Relaxed point defects in RbAlTe2 (I4/mcm)

Each is one defect in a periodic cell, named by the atoms that it adds and removes. Nearby atoms may have rearranged, and its site needn't be the most stable one. Unless it was free, the lattice is the bulk crystal's, which may come from another functional.

Te in place of one Al atom (Al11Rb12Te25, charge +1), relaxed in r2SCAN:
48
Lattice="4.4564 4.4564 10.5386 -4.4564 -4.4564 10.5386 8.9129 -8.9129 0" pbc="T T T"
Rb 4.456 -4.439 1.76
Rb 0.024 0.002 1.759
Te 5.881 -7.496 3.493
Te 3.05 -1.408 3.48
Rb 4.387 -4.504 5.281
Rb -0.046 -0.081 5.282
Al 8.914 -4.457 5.525
Te 5.879 -10.342 6.946
Te 3.038 -7.485 6.947
Te 1.395 -3.063 7.009
Te 5.861 -1.407 6.966
Te 3.059 1.406 6.968
Te 7.488 -5.896 7.178
Al 4.464 -8.908 8.598
Al 0.001 -4.458 8.778
Rb 4.413 -4.356 8.764
Rb 0.104 -0.053 8.766
Al 4.459 -0.002 8.763
Al 8.914 -4.457 8.891
Te 3.005 -10.374 10.276
Te 5.928 -7.439 10.262
Te 1.415 -5.877 10.531
Te -1.411 -3.036 10.53
Te 3.06 -1.405 10.524
Te 5.858 1.4 10.524
Te 10.339 -5.884 10.589
Te 7.487 -3.034 10.591
Te 4.467 -8.906 12.306
Al 0.001 -4.457 12.273
Rb 4.434 -4.458 12.296
Al 8.914 -4.459 12.307
Rb 0.002 -0.02 12.297
Al 4.458 -0.002 12.281
Te 7.49 -5.88 14.03
Te 1.409 -3.051 14.02
Te 5.863 -1.412 14.024
Te 3.055 1.408 14.024
Te 5.925 -10.394 14.428
Te 2.987 -7.438 14.426
Al 8.912 -4.459 15.75
Al 0.001 -4.458 15.757
Rb 4.499 -4.383 15.821
Rb 0.069 0.041 15.819
Al 4.456 -0.003 15.779
Te 3.06 -1.396 17.55
Te 5.885 -7.474 17.718
Rb 4.359 -4.408 19.306
Rb 0.045 -0.101 19.303

Te in place of one Al atom (Al11Rb12Te25, charge +2, atomic moments summing to 0.6 μB), relaxed in r2SCAN:
48
Lattice="4.4564 4.4564 10.5386 -4.4564 -4.4564 10.5386 8.9129 -8.9129 0" pbc="T T T"
Rb 8.923 -8.791 1.763
Rb 4.565 -4.45 1.765
Te 3.035 -1.424 3.406
Te 5.852 -7.461 3.505
Rb 8.753 -9.069 5.256
Rb 4.391 -4.47 5.269
Al 8.969 -4.512 5.599
Te 2.794 1.671 6.489
Te 5.859 -10.328 6.947
Te 3 -7.456 6.919
Te 5.726 -1.283 6.933
Te 1.385 -3.037 6.993
Te 7.457 -5.884 7.248
Al 4.442 -8.871 8.55
Al -0.003 -4.455 8.744
Rb 4.366 -4.412 8.75
Rb 0.211 -0.023 8.741
Al 8.884 -4.428 8.942
Al 4.855 -0.405 9.184
Te 5.971 -7.45 10.21
Te 3.031 -10.37 10.254
Te 1.414 -5.879 10.492
Te -1.421 -3.032 10.479
Te 10.307 -5.847 10.64
Te 7.443 -2.978 10.602
Te 3.051 -1.468 10.635
Te 5.915 1.404 10.629
Te 4.479 -8.883 12.194
Al -0.005 -4.456 12.209
Rb 8.798 -8.922 12.299
Rb 4.446 -4.577 12.297
Al 8.871 -4.418 12.338
Al 4.474 -0.019 12.385
Te 1.427 -3.048 13.944
Te 7.459 -5.859 14.042
Te 3.052 1.414 14.025
Te 5.881 -1.44 14.06
Te 3.087 -7.566 14.423
Te 6.086 -10.542 14.692
Al -0.103 -4.358 15.614
Rb 4.462 -4.407 15.808
Al 8.891 -4.439 15.754
Al 4.459 -0.008 15.784
Rb 0.158 0.154 15.788
Te 3.036 -1.392 17.535
Te 5.884 -7.463 17.785
Rb 4.416 -4.367 19.288
Rb 0.019 -0.194 19.287

Rb in place of one Te atom (Al12Rb13Te23, charge +1), loosely relaxed in r2SCAN:
48
Lattice="4.4564 4.4564 10.5386 -4.4564 -4.4564 10.5386 8.9129 -8.9129 0" pbc="T T T"
Rb -0.013 -0.055 1.749
Rb 4.408 -4.468 1.751
Te 3.039 -1.416 3.507
Te 5.832 -7.538 3.638
Rb 8.901 -8.886 5.242
Rb 4.489 -4.469 5.241
Al 4.422 -0.034 5.284
Al 4.447 -8.926 5.455
Te 7.511 -5.849 6.976
Te 1.392 -3.071 6.963
Te 5.877 -1.407 7.015
Te 3.053 1.425 7.015
Te 5.83 -10.311 7.255
Te 3.079 -7.541 7.266
Al 8.945 -4.426 8.709
Rb 4.287 -4.272 8.704
Rb 0.177 -0.167 8.7
Al 0 -4.458 8.76
Al 4.501 0.046 8.755
Al 4.288 -9.098 9.146
Te 2.673 -10.7 10.531
Rb 6.605 -6.743 10.549
Te 1.41 -5.854 10.536
Te 10.247 -5.921 10.537
Te 7.454 -3.116 10.532
Te -1.388 -3.04 10.536
Te 3.104 -1.342 10.534
Te 5.886 1.435 10.534
Al 4.286 -9.1 11.92
Al 0 -4.458 12.312
Al 4.501 0.046 12.314
Al 8.945 -4.421 12.36
Rb 4.284 -4.266 12.37
Rb 0.182 -0.17 12.373
Te 5.825 -10.31 13.812
Te 3.083 -7.544 13.802
Te 7.517 -5.846 14.098
Te 1.388 -3.073 14.112
Te 5.875 -1.407 14.057
Te 3.052 1.423 14.058
Al 4.445 -8.929 15.619
Rb 8.901 -8.884 15.829
Rb 4.488 -4.47 15.831
Al 4.425 -0.031 15.79
Te 5.83 -7.536 17.433
Te 3.041 -1.416 17.563
Rb 4.406 -4.466 19.318
Rb -0.011 -0.056 19.319

Rb in place of one Te atom (Al12Rb13Te23, charge +3), relaxed in r2SCAN:
48
Lattice="4.4564 4.4564 10.5386 -4.4564 -4.4564 10.5386 8.9129 -8.9129 0" pbc="T T T"
Rb 4.317 -4.304 1.733
Rb 0.153 -0.146 1.73
Te 5.996 -7.375 3.436
Te 3.135 -1.323 3.497
Al 4.553 -8.818 5.303
Al 0.061 -4.396 5.266
Rb 4.477 -4.327 5.258
Rb 0.127 0.01 5.26
Te 7.658 -5.706 7.041
Te 1.476 -2.994 6.999
Te 5.94 -1.336 7.005
Te 3.129 1.497 7.003
Te 5.838 -10.337 7.068
Te 3.045 -7.531 7.073
Al 3.445 -9.929 8.022
Rb 4.434 -4.18 8.732
Rb 0.267 -0.022 8.731
Al 0.086 -4.373 8.777
Al 4.535 0.081 8.752
Al 9 -4.368 8.869
Te 2.789 -10.58 10.534
Rb 5.376 -7.971 10.538
Te 10.344 -5.882 10.534
Te 1.52 -5.782 10.537
Te 7.499 -3.009 10.533
Te -1.321 -2.938 10.536
Te 3.141 -1.307 10.537
Te 5.921 1.46 10.537
Al 9.001 -4.367 12.198
Al 0.086 -4.372 12.296
Rb 4.436 -4.179 12.339
Rb 0.269 -0.019 12.342
Al 4.536 0.081 12.323
Al 3.446 -9.93 13.047
Te 5.84 -10.336 13.999
Te 3.047 -7.53 13.994
Te 7.658 -5.708 14.024
Te 1.473 -2.99 14.074
Te 5.942 -1.336 14.07
Te 3.127 1.493 14.072
Al 4.556 -8.817 15.764
Al 0.061 -4.395 15.808
Rb 4.475 -4.33 15.813
Rb 0.127 0.007 15.812
Te 5.996 -7.376 17.633
Te 3.129 -1.32 17.576
Rb 4.32 -4.304 19.341
Rb 0.156 -0.145 19.341

Rb in place of one Te atom (Al12Rb13Te23, charge -1), relaxed in r2SCAN:
48
Lattice="4.4564 4.4564 10.5386 -4.4564 -4.4564 10.5386 8.9129 -8.9129 0" pbc="T T T"
Rb 8.878 -8.793 1.741
Rb 4.597 -4.488 1.742
Te 5.853 -7.509 3.517
Te 3.027 -1.441 3.5
Rb 8.83 -8.955 5.238
Rb 4.44 -4.528 5.231
Al 8.878 -4.496 5.27
Al 4.398 -0.061 5.31
Te 5.84 -10.433 6.848
Te 2.979 -7.506 6.87
Te 1.362 -3.098 6.964
Te 7.464 -5.89 7.098
Te 5.842 -1.434 7.058
Te 3.022 1.384 7.054
Rb 4.272 -4.431 8.685
Al 8.94 -4.421 8.748
Rb -0.022 -0.172 8.69
Al -0.017 -4.481 8.763
Al 4.467 0.015 8.794
Al 4.704 -8.71 8.859
Te 3.11 -10.284 10.536
Rb 6.766 -6.551 10.534
Te 1.407 -5.867 10.537
Te 10.306 -5.893 10.535
Te -1.409 -3.068 10.536
Te 7.487 -3.031 10.533
Te 3.04 -1.401 10.537
Te 5.881 1.423 10.537
Al 4.71 -8.715 12.209
Al -0.017 -4.481 12.31
Al 8.94 -4.419 12.32
Al 4.468 0.015 12.28
Rb 4.274 -4.427 12.386
Rb -0.02 -0.171 12.382
Te 7.463 -5.889 13.968
Te 5.843 -1.433 14.016
Te 3.021 1.383 14.019
Te 1.362 -3.098 14.108
Te 5.84 -10.44 14.222
Te 2.978 -7.515 14.198
Rb 8.831 -8.954 15.835
Rb 4.435 -4.529 15.84
Al 8.873 -4.493 15.798
Al 4.398 -0.061 15.764
Te 5.856 -7.514 17.554
Te 3.028 -1.441 17.573
Rb 8.876 -8.79 19.33
Rb 4.599 -4.489 19.33

Rb in place of one Te atom (Al12Rb13Te23, charge -3), loosely relaxed in r2SCAN:
48
Lattice="4.4564 4.4564 10.5386 -4.4564 -4.4564 10.5386 8.9129 -8.9129 0" pbc="T T T"
Rb 8.814 -8.818 1.739
Rb 4.595 -4.52 1.764
Te 5.847 -7.538 3.544
Te 3.019 -1.458 3.506
Rb 8.829 -8.977 5.207
Rb 4.415 -4.582 5.234
Al 8.872 -4.525 5.189
Al 4.401 -0.072 5.297
Te 7.414 -6.013 6.814
Te 5.856 -10.511 6.855
Te 3.006 -7.55 6.967
Te 1.329 -3.091 7.045
Te 5.832 -1.457 7.043
Te 3.003 1.347 7.042
Rb 4.343 -4.415 8.705
Al 8.929 -4.278 8.68
Rb -0.057 -0.104 8.694
Al -0.052 -4.503 8.796
Al 4.45 -0.016 8.798
Al 4.821 -8.748 8.883
Rb 6.888 -6.365 10.336
Te 1.384 -5.895 10.546
Te 3.01 -1.417 10.541
Te 5.842 1.394 10.549
Te 3.168 -10.229 10.564
Te -1.447 -3.084 10.552
Te 10.373 -6 10.781
Te 7.248 -2.869 10.937
Al 4.764 -8.59 12.179
Al -0.037 -4.497 12.302
Al 8.902 -4.399 12.319
Al 4.446 -0.027 12.313
Rb 4.303 -4.504 12.402
Rb -0.058 -0.101 12.363
Te 7.464 -5.891 13.993
Te 2.997 1.359 14.037
Te 5.865 -10.443 14.092
Te 2.937 -7.493 14.141
Te 1.35 -3.106 14.086
Te 5.813 -1.46 14.066
Rb 4.466 -4.48 15.839
Al 8.876 -4.528 15.822
Rb -0.04 -0.082 15.799
Al 4.36 -0.083 15.822
Te 5.967 -7.457 17.192
Te 2.983 -1.488 17.663
Rb 8.656 -8.79 19.323
Rb 4.596 -4.759 19.347

Rb in place of one Te atom (Al12Rb13Te23, charge +2, atomic moments summing to 0.4 μB), loosely relaxed in r2SCAN:
48
Lattice="4.4564 4.4564 10.5386 -4.4564 -4.4564 10.5386 8.9129 -8.9129 0" pbc="T T T"
Rb 4.38 -4.326 1.736
Rb 0.125 -0.083 1.735
Te 5.986 -7.385 3.523
Te 3.132 -1.324 3.496
Al 4.509 -8.859 5.267
Al 0.06 -4.401 5.264
Rb 4.482 -4.379 5.271
Rb 0.073 0.019 5.274
Te 5.828 -10.352 7.016
Te 3.027 -7.535 7.022
Te 1.474 -2.991 6.996
Te 5.942 -1.335 7.01
Te 3.129 1.487 7.008
Te 7.615 -5.75 7.123
Al 3.422 -9.946 7.991
Rb 4.462 -4.193 8.734
Rb 0.259 0.001 8.728
Al 0.09 -4.373 8.776
Al 9.029 -4.335 8.842
Al 4.553 0.095 8.755
Te 2.86 -10.511 10.535
Rb 5.384 -7.972 10.538
Te 1.528 -5.775 10.536
Te 10.375 -5.837 10.535
Te 7.531 -2.986 10.536
Te -1.308 -2.933 10.535
Te 3.159 -1.294 10.535
Te 5.933 1.484 10.537
Al 9.028 -4.337 12.229
Al 0.09 -4.373 12.295
Rb 4.461 -4.193 12.338
Rb 0.258 0.001 12.344
Al 4.554 0.093 12.317
Al 3.423 -9.947 13.079
Te 7.615 -5.75 13.949
Te 3.029 -7.535 14.047
Te 5.828 -10.354 14.055
Te 1.471 -2.989 14.075
Te 5.944 -1.334 14.063
Te 3.132 1.488 14.064
Al 4.51 -8.86 15.803
Al 0.06 -4.401 15.809
Rb 4.481 -4.38 15.8
Rb 0.073 0.019 15.797
Te 5.986 -7.385 17.545
Te 3.133 -1.326 17.576
Rb 4.381 -4.326 19.336
Rb 0.126 -0.081 19.337

Rb in place of one Te atom (Al12Rb13Te23, charge -2, atomic moments summing to 0.4 μB), relaxed in r2SCAN:
48
Lattice="4.4564 4.4564 10.5386 -4.4564 -4.4564 10.5386 8.9129 -8.9129 0" pbc="T T T"
Rb 8.837 -8.818 1.743
Rb 4.58 -4.519 1.751
Te 5.845 -7.521 3.531
Te 3.012 -1.453 3.503
Rb 8.829 -8.958 5.227
Rb 4.414 -4.556 5.235
Al 8.854 -4.504 5.247
Al 4.391 -0.072 5.308
Te 5.852 -10.493 6.834
Te 3.006 -7.542 6.933
Te 7.424 -5.94 6.987
Te 1.343 -3.107 7.006
Te 5.838 -1.445 7.054
Te 3 1.362 7.053
Rb 4.284 -4.419 8.689
Al 8.915 -4.419 8.742
Rb -0.052 -0.161 8.693
Al -0.042 -4.5 8.776
Al 4.453 -0.003 8.793
Al 4.781 -8.764 8.874
Rb 6.809 -6.488 10.465
Te 1.393 -5.883 10.545
Te -1.434 -3.081 10.547
Te 3.016 -1.409 10.535
Te 5.853 1.414 10.533
Te 3.135 -10.266 10.555
Te 10.344 -5.938 10.617
Te 7.41 -2.968 10.638
Al 4.714 -8.648 12.199
Al -0.033 -4.494 12.31
Al 8.931 -4.407 12.304
Al 4.453 -0.005 12.285
Rb 4.294 -4.449 12.384
Rb -0.025 -0.139 12.366
Te 7.467 -5.884 13.976
Te 5.839 -1.464 13.998
Te 2.993 1.372 14
Te 1.343 -3.1 14.102
Te 5.833 -10.427 14.172
Te 2.94 -7.506 14.185
Rb 8.828 -8.972 15.822
Rb 4.462 -4.505 15.841
Al 8.881 -4.513 15.813
Al 4.375 -0.085 15.773
Te 5.857 -7.514 17.475
Te 3 -1.478 17.62
Rb 8.814 -8.806 19.329
Rb 4.595 -4.55 19.341

Al in place of one Te atom (Al13Rb12Te23, charge +1), relaxed in r2SCAN:
48
Lattice="4.4564 4.4564 10.5386 -4.4564 -4.4564 10.5386 8.9129 -8.9129 0" pbc="T T T"
Rb 4.468 -4.435 1.748
Rb 0.026 0.01 1.745
Te 5.86 -7.513 3.41
Te 3.074 -1.382 3.494
Rb 4.426 -4.464 5.254
Rb -0.008 -0.033 5.254
Al 4.46 0 5.282
Al 8.877 -4.492 5.452
Te 5.866 -10.391 6.801
Te 2.982 -7.494 6.798
Te 1.421 -3.043 6.999
Te 5.868 -1.404 7.035
Te 3.061 1.413 7.035
Te 7.444 -5.923 7.137
Al 4.51 -8.856 8.353
Rb 4.423 -4.372 8.742
Rb 0.086 -0.034 8.741
Al 8.888 -4.48 8.826
Al 0.037 -4.427 8.771
Al 4.482 0.022 8.785
Te 3.333 -10.04 10.535
Al 5.377 -7.974 10.538
Te 10.324 -5.898 10.535
Te 1.459 -5.839 10.537
Te -1.369 -3.002 10.537
Te 7.48 -3.032 10.534
Te 3.071 -1.382 10.536
Te 5.883 1.433 10.535
Al 8.887 -4.481 12.243
Al 0.036 -4.427 12.302
Rb 4.422 -4.372 12.33
Rb 0.084 -0.033 12.33
Al 4.483 0.022 12.286
Al 4.498 -8.868 12.714
Te 7.446 -5.923 13.938
Te 5.87 -1.402 14.038
Te 3.061 1.412 14.035
Te 1.42 -3.043 14.073
Te 5.864 -10.392 14.269
Te 2.984 -7.494 14.272
Al 8.879 -4.489 15.619
Rb 4.428 -4.466 15.818
Rb -0.009 -0.031 15.816
Al 4.459 0.001 15.79
Te 3.074 -1.383 17.58
Te 5.858 -7.51 17.656
Rb 4.47 -4.435 19.322
Rb 0.027 0.014 19.325

Al in place of one Te atom (Al13Rb12Te23, charge +3), relaxed in r2SCAN:
48
Lattice="4.4564 4.4564 10.5386 -4.4564 -4.4564 10.5386 8.9129 -8.9129 0" pbc="T T T"
Rb 0.175 -0.169 1.749
Rb 4.299 -4.341 1.77
Te 6.086 -7.336 3.437
Te 3.123 -1.376 3.541
Al 0.066 -4.418 5.243
Al 4.66 -8.806 5.277
Rb 4.502 -4.376 5.285
Rb 0.127 -0.019 5.294
Te 5.929 -10.39 6.991
Te 1.473 -3.038 7.017
Te 5.937 -1.375 7.011
Te 3.116 1.448 7.024
Te 3.086 -7.535 7.076
Te 7.71 -5.665 7.056
Al 3.604 -9.915 7.99
Al 0.044 -4.426 8.717
Rb 4.555 -4.283 8.772
Rb 0.109 0.023 8.781
Al 4.494 0.004 8.77
Al 9.065 -4.339 8.887
Al 3.894 -7.517 10.422
Te 2.856 -10.323 10.531
Te 1.455 -5.883 10.525
Te -1.312 -3.05 10.536
Te 7.602 -2.945 10.548
Te 3.079 -1.38 10.538
Te 5.887 1.396 10.539
Te 10.443 -5.816 10.552
Al 9.068 -4.332 12.22
Al 0.047 -4.428 12.349
Rb 4.55 -4.318 12.3
Rb 0.106 0.024 12.298
Al 4.494 0.002 12.305
Al 3.645 -9.849 13.035
Te 3.088 -7.522 14.029
Te 7.707 -5.66 14.045
Te 1.477 -3.042 14.049
Te 3.118 1.451 14.045
Te 5.93 -10.383 14.087
Te 5.931 -1.383 14.062
Al 4.637 -8.816 15.8
Al 0.069 -4.418 15.827
Rb 4.505 -4.368 15.793
Rb 0.13 -0.022 15.778
Te 3.121 -1.377 17.528
Te 6.078 -7.347 17.651
Rb 4.284 -4.344 19.305
Rb 0.173 -0.176 19.325

Al in place of one Te atom (Al13Rb12Te23, charge +5), loosely relaxed in r2SCAN:
48
Lattice="4.4564 4.4564 10.5386 -4.4564 -4.4564 10.5386 8.9129 -8.9129 0" pbc="T T T"
Rb 0.231 -0.231 1.714
Rb 4.099 -4.453 1.778
Al 8.002 -5.661 2.821
Te 6.056 -7.427 3.389
Te 3.188 -1.384 3.523
Al 4.617 -8.889 5.232
Al 0.053 -4.38 5.198
Rb 4.402 -4.42 5.281
Rb 0.162 -0.052 5.257
Te 3.083 -7.533 6.944
Te 5.971 -10.39 6.969
Te 7.731 -5.679 6.973
Te 1.488 -2.986 6.967
Te 5.936 -1.379 6.986
Te 3.106 1.458 6.985
Al 3.718 -9.775 7.974
Al -0.083 -4.28 8.522
Rb 4.592 -4.27 8.722
Rb 0.127 0.049 8.742
Al 4.491 0.013 8.732
Al 9.098 -4.356 8.826
Te 10.505 -5.831 10.453
Te 1.602 -5.682 10.549
Te -1.256 -3.078 10.527
Te 7.621 -2.975 10.463
Te 3.08 -1.374 10.49
Te 5.888 1.393 10.5
Te 3.032 -9.992 10.621
Al 2.899 -7.594 11.521
Al 9.069 -4.412 12.092
Rb 0.188 0.039 12.247
Rb 4.637 -4.147 12.284
Al 4.476 0.014 12.268
Al 0.091 -4.361 12.431
Te 7.724 -5.712 13.937
Te 6.01 -10.428 14.02
Te 3.109 1.482 14.013
Te 2.991 -7.632 14.098
Te 1.527 -2.984 14.074
Te 5.884 -1.384 14.062
Rb 0.17 0.007 15.736
Al 0.097 -4.393 15.82
Rb 4.501 -4.424 15.752
Al 5.015 -9.039 15.983
Te 3.12 -1.39 17.471
Te 6.126 -7.298 17.663
Rb 4.295 -4.291 19.281
Rb 0.208 -0.189 19.278

Al in place of one Te atom (Al13Rb12Te23, charge -1), relaxed in r2SCAN:
48
Lattice="4.4564 4.4564 10.5386 -4.4564 -4.4564 10.5386 8.9129 -8.9129 0" pbc="T T T"
Rb 8.85 -8.872 1.741
Rb 4.59 -4.46 1.751
Te 5.829 -7.561 3.477
Te 3.06 -1.413 3.503
Rb 8.864 -8.954 5.263
Rb 4.482 -4.509 5.259
Al 8.901 -4.533 5.294
Al 4.431 0.007 5.278
Te 5.904 -10.473 6.878
Te 3.119 -7.564 6.989
Te 1.388 -3.048 7.008
Te 5.878 -1.365 7.024
Te 3.021 1.4 7.046
Te 7.444 -5.893 7.073
Rb 4.431 -4.333 8.742
Rb 8.782 -8.952 8.757
Al 4.761 -8.912 8.779
Al -0.001 -4.454 8.775
Al 8.844 -4.472 8.802
Al 4.464 0.028 8.785
Te 3.154 -10.254 10.536
Al 5.655 -7.179 10.538
Te 10.221 -5.942 10.534
Te 1.437 -5.827 10.534
Te -1.425 -3.06 10.536
Te 7.531 -2.964 10.539
Te 3.008 -1.335 10.534
Te 5.877 1.431 10.535
Rb 8.78 -8.952 12.313
Al 4.758 -8.914 12.292
Al 0.001 -4.453 12.294
Al 8.847 -4.473 12.271
Rb 4.432 -4.334 12.33
Al 4.463 0.028 12.285
Te 7.437 -5.884 13.999
Te 5.878 -1.365 14.046
Te 3.02 1.4 14.023
Te 3.116 -7.567 14.082
Te 1.387 -3.045 14.063
Te 5.896 -10.478 14.194
Rb 8.866 -8.955 15.808
Rb 4.483 -4.508 15.812
Al 8.901 -4.535 15.779
Al 4.431 0.007 15.791
Te 5.835 -7.567 17.598
Te 3.061 -1.416 17.564
Rb 8.847 -8.872 19.33
Rb 4.588 -4.46 19.321

Al in place of one Te atom (Al13Rb12Te23, charge -3), loosely relaxed in r2SCAN:
48
Lattice="4.4564 4.4564 10.5386 -4.4564 -4.4564 10.5386 8.9129 -8.9129 0" pbc="T T T"
Rb 8.866 -8.766 1.765
Rb 4.632 -4.498 1.762
Te 5.825 -7.562 3.489
Te 3.031 -1.429 3.524
Al 8.88 -4.491 5.228
Rb 8.855 -8.89 5.282
Rb 4.479 -4.522 5.274
Al 4.444 -0.02 5.284
Te 5.866 -10.37 6.955
Te 3.011 -7.491 6.951
Te 7.491 -5.892 7.048
Te 1.377 -3.08 7.03
Te 5.862 -1.417 7.041
Te 3.059 1.402 7.045
Rb 8.793 -8.922 8.78
Rb 4.455 -4.578 8.776
Al -0.034 -4.485 8.793
Al 8.869 -4.506 8.811
Al 4.468 -0.004 8.793
Al 4.769 -8.611 9.099
Te 3.107 -10.285 10.539
Al 6.238 -7.145 10.539
Te 1.385 -5.877 10.539
Te 10.365 -5.856 10.539
Te -1.436 -3.075 10.539
Te 7.538 -2.996 10.539
Te 3.057 -1.419 10.539
Te 5.889 1.403 10.538
Al 4.769 -8.611 11.978
Rb 8.794 -8.923 12.297
Rb 4.455 -4.578 12.301
Al -0.035 -4.485 12.285
Al 8.869 -4.506 12.266
Al 4.469 -0.004 12.284
Te 7.49 -5.892 14.03
Te 1.376 -3.08 14.048
Te 5.862 -1.417 14.037
Te 3.058 1.402 14.032
Te 5.866 -10.37 14.123
Te 3.01 -7.491 14.126
Rb 8.855 -8.89 15.796
Rb 4.479 -4.522 15.804
Al 8.88 -4.491 15.849
Al 4.444 -0.02 15.794
Te 5.825 -7.563 17.588
Te 3.032 -1.428 17.554
Rb 8.866 -8.766 19.312
Rb 4.632 -4.498 19.316

Al in place of one Te atom (Al13Rb12Te23, charge +2, atomic moments summing to 0.4 μB), relaxed in r2SCAN:
48
Lattice="4.4564 4.4564 10.5386 -4.4564 -4.4564 10.5386 8.9129 -8.9129 0" pbc="T T T"
Rb 4.38 -4.408 1.754
Rb 0.057 -0.074 1.75
Te 5.9 -7.479 3.427
Te 3.09 -1.37 3.489
Al 0.021 -4.441 5.265
Rb 4.431 -4.422 5.26
Rb 0.037 -0.031 5.261
Al 8.922 -4.448 5.443
Te 5.897 -10.374 6.846
Te 2.995 -7.462 6.834
Te 1.437 -3.03 7.008
Te 5.879 -1.391 7.019
Te 3.077 1.429 7.013
Te 7.484 -5.887 7.114
Al 4.265 -9.094 8.302
Rb 4.448 -4.317 8.75
Rb 0.131 -0.014 8.749
Al 8.923 -4.452 8.826
Al 0.056 -4.421 8.773
Al 4.483 0.026 8.775
Te 3.193 -10.17 10.536
Al 5.189 -8.039 10.537
Te 10.345 -5.881 10.535
Te 1.479 -5.846 10.537
Te -1.361 -3 10.535
Te 7.498 -3.027 10.535
Te 3.089 -1.381 10.536
Te 5.887 1.421 10.535
Al 8.922 -4.453 12.245
Al 0.054 -4.42 12.298
Rb 4.447 -4.317 12.321
Rb 0.132 -0.015 12.322
Al 4.483 0.026 12.296
Al 4.263 -9.097 12.771
Te 7.484 -5.885 13.96
Te 1.434 -3.025 14.061
Te 5.879 -1.392 14.052
Te 3.077 1.429 14.057
Te 5.895 -10.377 14.227
Te 2.995 -7.462 14.237
Al 8.923 -4.447 15.629
Al 0.023 -4.44 15.805
Rb 4.431 -4.422 15.811
Rb 0.037 -0.032 15.809
Te 5.898 -7.477 17.643
Te 3.09 -1.37 17.583
Rb 4.38 -4.408 19.318
Rb 0.057 -0.074 19.32

Al in place of one Te atom (Al13Rb12Te23, charge +4, atomic moments summing to 0.4 μB), relaxed in r2SCAN:
48
Lattice="4.4564 4.4564 10.5386 -4.4564 -4.4564 10.5386 8.9129 -8.9129 0" pbc="T T T"
Rb 0.213 -0.215 1.723
Rb 4.203 -4.36 1.759
Te 6.046 -7.414 3.39
Te 3.148 -1.379 3.549
Al 0.079 -4.399 5.222
Al 4.607 -8.867 5.256
Rb 4.444 -4.402 5.282
Rb 0.148 -0.033 5.281
Te 5.948 -10.395 6.972
Te 3.083 -7.527 6.983
Te 7.711 -5.651 6.969
Te 1.504 -3.015 6.994
Te 5.944 -1.394 6.998
Te 3.132 1.458 7.009
Al 3.687 -9.802 8.01
Al 0.042 -4.382 8.64
Al 4.505 0.002 8.741
Rb 4.552 -4.352 8.768
Al 9.068 -4.339 8.813
Rb 0.126 0.036 8.754
Te 10.47 -5.815 10.463
Te -1.258 -3.089 10.53
Te 7.591 -2.956 10.473
Te 3.099 -1.378 10.508
Te 5.895 1.399 10.504
Te 2.9 -10.079 10.58
Te 1.473 -5.847 10.59
Al 3.467 -7.518 11.253
Al 9.043 -4.382 12.108
Rb 4.593 -4.167 12.299
Rb 0.162 0.025 12.266
Al 4.496 0.019 12.279
Al 0.072 -4.396 12.416
Al 3.524 -10.082 13.244
Te 5.947 -10.392 14.04
Te 3.016 -7.593 14.018
Te 7.714 -5.697 13.961
Te 5.925 -1.368 14.047
Te 3.121 1.459 14.036
Te 1.515 -3.018 14.083
Al 4.777 -8.84 15.824
Al 0.088 -4.414 15.836
Rb 4.507 -4.386 15.77
Rb 0.15 -0.015 15.756
Te 3.147 -1.38 17.507
Te 6.108 -7.321 17.634
Rb 4.286 -4.324 19.277
Rb 0.206 -0.171 19.292

Al in place of one Te atom (Al13Rb12Te23, charge -2, atomic moments summing to 0.3 μB), relaxed in r2SCAN:
48
Lattice="4.4564 4.4564 10.5386 -4.4564 -4.4564 10.5386 8.9129 -8.9129 0" pbc="T T T"
Rb 8.877 -8.8 1.756
Rb 4.579 -4.493 1.758
Te 5.838 -7.557 3.49
Te 3.049 -1.408 3.511
Al 8.89 -4.485 5.239
Rb 8.865 -8.899 5.273
Rb 4.475 -4.511 5.269
Al 4.452 -0.011 5.281
Te 5.856 -10.371 6.974
Te 3.028 -7.51 6.989
Te 7.496 -5.894 7.037
Te 1.399 -3.064 7.02
Te 5.865 -1.415 7.038
Te 3.055 1.406 7.04
Rb 8.834 -8.89 8.774
Al -0.003 -4.46 8.786
Rb 4.476 -4.53 8.775
Al 8.874 -4.496 8.803
Al 4.464 -0.001 8.79
Al 4.681 -8.715 8.961
Te 3.086 -10.301 10.539
Al 6.124 -7.239 10.539
Te 1.409 -5.866 10.539
Te 10.355 -5.849 10.538
Te -1.403 -3.043 10.539
Te 7.536 -3.002 10.539
Te 3.048 -1.406 10.538
Te 5.882 1.402 10.539
Al 4.681 -8.715 12.117
Rb 8.834 -8.891 12.303
Al -0.003 -4.461 12.291
Rb 4.476 -4.531 12.303
Al 8.874 -4.496 12.275
Al 4.464 -0.002 12.288
Te 7.496 -5.894 14.04
Te 5.866 -1.414 14.04
Te 3.055 1.406 14.037
Te 5.856 -10.373 14.103
Te 3.028 -7.51 14.089
Te 1.398 -3.064 14.058
Rb 8.865 -8.899 15.805
Rb 4.475 -4.511 15.808
Al 8.89 -4.484 15.838
Al 4.452 -0.01 15.797
Te 5.838 -7.557 17.587
Te 3.049 -1.408 17.566
Rb 8.877 -8.799 19.322
Rb 4.579 -4.493 19.32
